Relaxed surfaces of CaMn2Ge2 (I4/mmm)

Miller indices refer to the conventional cell with roughly a = 4.2 Å, c = 10.9 Å. A slab's termination, or an adsorbate's site, needn't be the most stable one. Unless it was free, the lattice is the bulk crystal's, which may come from another functional.

A (001) slab (4 Ca, 8 Ge and 8 Mn atoms), relaxed in r2SCAN:
20
Lattice="5.9247 0 0 0 5.9247 0 0 0 25.7863" pbc="T T F"
Ca 0 0 7.858
Ge 2.962 0 8.788
Ge 0 2.962 8.788
Mn 1.523 1.523 10.195
Mn 4.402 1.523 10.196
Mn 1.523 4.402 10.196
Mn 4.402 4.402 10.195
Ge 0 0 11.568
Ge 2.962 2.962 11.7
Ca 2.962 0 12.893
Ca 0 2.962 12.893
Ge 0 0 14.086
Ge 2.962 2.962 14.219
Mn 1.44 1.44 15.591
Mn 4.485 1.44 15.591
Mn 1.44 4.485 15.591
Mn 4.485 4.485 15.591
Ge 2.962 0 16.998
Ge 0 2.962 16.998
Ca 2.962 2.962 17.929

A (001) slab (2 Ca, 4 Ge and 4 Mn atoms), relaxed in r2SCAN with the first 5 atoms held:
10
Lattice="4.1894 0 0 0 4.1894 0 0 0 24.5217" pbc="T T F"
Mn 2.095 0 10.202
Mn 0 2.095 10.202
Ge 0 0 11.629
Ca 2.095 2.095 12.893
Ge 0 0 14.158
Ca 0 0 7.807
Ge 2.095 2.095 8.636
Mn 2.095 0 15.569
Mn 0 2.095 15.568
Ge 2.095 2.095 16.814

A (103) slab (4 Ca, 8 Ge and 8 Mn atoms), relaxed in r2SCAN:
20
Lattice="4.1894 0 0 -2.0947 8.2746 0 0 0 24.5592" pbc="T T F"
Mn 2.095 1.58 7.678
Ge 0 7.367 7.785
Ca 2.095 5.112 8.209
Ge 0 2.747 8.45
Mn 0 0.132 8.835
Mn 0 6.826 10.256
Ge 0 4.275 10.493
Ca 2.095 1.885 10.899
Ge 2.095 7.765 11.326
Mn 2.095 5.247 11.597
Mn 0 3.669 12.962
Ge 0 1.151 13.233
Ca 0 7.03 13.66
Ge 2.095 4.64 14.066
Mn 2.095 2.09 14.304
Mn 0 0.509 15.725
Ge 2.095 6.169 16.109
Ca 0 3.804 16.351
Ge 2.095 1.548 16.774
Mn 0 7.336 16.881

A (104) slab (10 Ca, 20 Ge and 20 Mn atoms, net moment 0.2 μB), relaxed in r2SCAN with the first 15 atoms held:
50
Lattice="4.1894 0 0 0 19.9182 0 0 0 26.4791" pbc="T T F"
Ge 0 16.462 12.039
Mn 0 9.037 12.107
Ca 2.095 14.016 12.107
Mn 0 18.996 12.107
Ge 0 11.57 12.176
Ca 0 2.295 13.24
Ge 2.095 4.741 13.171
Mn 2.095 7.274 13.24
Mn 2.095 17.233 13.24
Ge 2.095 19.767 13.308
Ge 0 12.937 14.303
Mn 0 5.512 14.372
Ge 0 8.046 14.44
Ca 2.095 10.492 14.372
Mn 0 15.471 14.372
Ge 0 3.451 7.504
Mn 0 5.934 7.731
Ca 2.095 1.299 7.794
Ge 2.095 11.652 8.609
Mn 2.095 4.361 8.693
Ge 2.095 6.988 8.656
Ca 0 9.366 8.734
Mn 2.095 14.124 8.886
Ge 0 19.858 9.667
Mn 0 12.545 9.805
Ge 0 15.18 9.804
Mn 0 2.532 9.899
Ca 2.095 17.518 9.906
Ge 2.095 8.226 10.885
Mn 2.095 0.799 10.952
Ca 0 5.79 10.963
Mn 2.095 10.788 10.987
Ge 2.095 3.353 11.06
Ge 2.095 1.226 15.455
Mn 2.095 13.704 15.484
Ca 0 18.699 15.523
Mn 2.095 3.789 15.554
Ge 2.095 16.263 15.588
Ca 2.095 6.935 16.603
Mn 0 2.113 16.655
Ge 0 4.605 16.717
Ge 0 9.287 16.679
Mn 0 11.922 16.665
Mn 2.095 10.329 17.603
Mn 2.095 0.131 17.736
Ca 0 15.058 17.728
Ge 2.095 12.8 17.846
Ge 2.095 17.441 17.834
Ge 0 0.885 18.761
Mn 0 18.36 18.82

A (105) slab (12 Ca, 24 Ge and 24 Mn atoms), relaxed in r2SCAN:
60
Lattice="8.3788 0 0 -2.0947 11.776 0 0 0 26.5107" pbc="T T F"
Ca 0 0.156 7.79
Ge 2.084 2.427 7.793
Ge 6.294 2.429 7.794
Mn 2.102 4.868 8.104
Mn 6.277 4.869 8.106
Mn 0.001 3.188 8.929
Mn 4.189 3.097 8.955
Ge 0.002 5.778 9.123
Ge 4.188 5.74 9.156
Ca 2.097 8.098 9.463
Ca 6.281 8.063 9.514
Ge -0.034 10.385 9.538
Ge 4.223 10.385 9.535
Mn 2.139 1.112 9.912
Mn 6.24 1.112 9.911
Mn 2.095 11.101 10.8
Mn 6.283 11.091 10.895
Ge 0 1.862 11.102
Ge 4.189 1.869 11.185
Ca 2.1 4.304 11.303
Ca 6.279 4.303 11.304
Ge 0.002 6.749 11.483
Ge 4.187 6.748 11.492
Mn -0.014 9.293 11.836
Mn 4.203 9.294 11.836
Mn 2.092 7.419 12.776
Mn 6.286 7.42 12.785
Ge 2.095 9.929 13.103
Ge 6.284 9.929 13.159
Ca 2.098 0.598 13.255
Ca 6.281 0.598 13.256
Ge 0 3.043 13.352
Ge 4.19 3.043 13.408
Mn -0.002 5.552 13.725
Mn 4.192 5.553 13.734
Mn 2.081 3.678 14.675
Mn 6.298 3.678 14.675
Ge 2.097 6.224 15.019
Ge 6.282 6.223 15.027
Ca 0.005 8.669 15.206
Ca 4.184 8.668 15.208
Ge 2.095 11.103 15.326
Ge 6.284 11.11 15.409
Mn 0.001 1.881 15.616
Mn 4.189 1.87 15.711
Mn 2.139 0.083 16.6
Mn 6.24 0.084 16.599
Ge 2.061 2.587 16.976
Ge 6.318 2.586 16.973
Ca 0.003 4.908 16.998
Ca 4.187 4.874 17.048
Ge 2.096 7.231 17.354
Ge 6.282 7.193 17.388
Mn 6.283 9.783 17.582
Mn 2.095 9.874 17.556
Mn 0.007 8.102 18.404
Mn 4.182 8.103 18.406
Ca 0 1.039 18.721
Ge -0.01 10.542 18.716
Ge 4.199 10.544 18.717
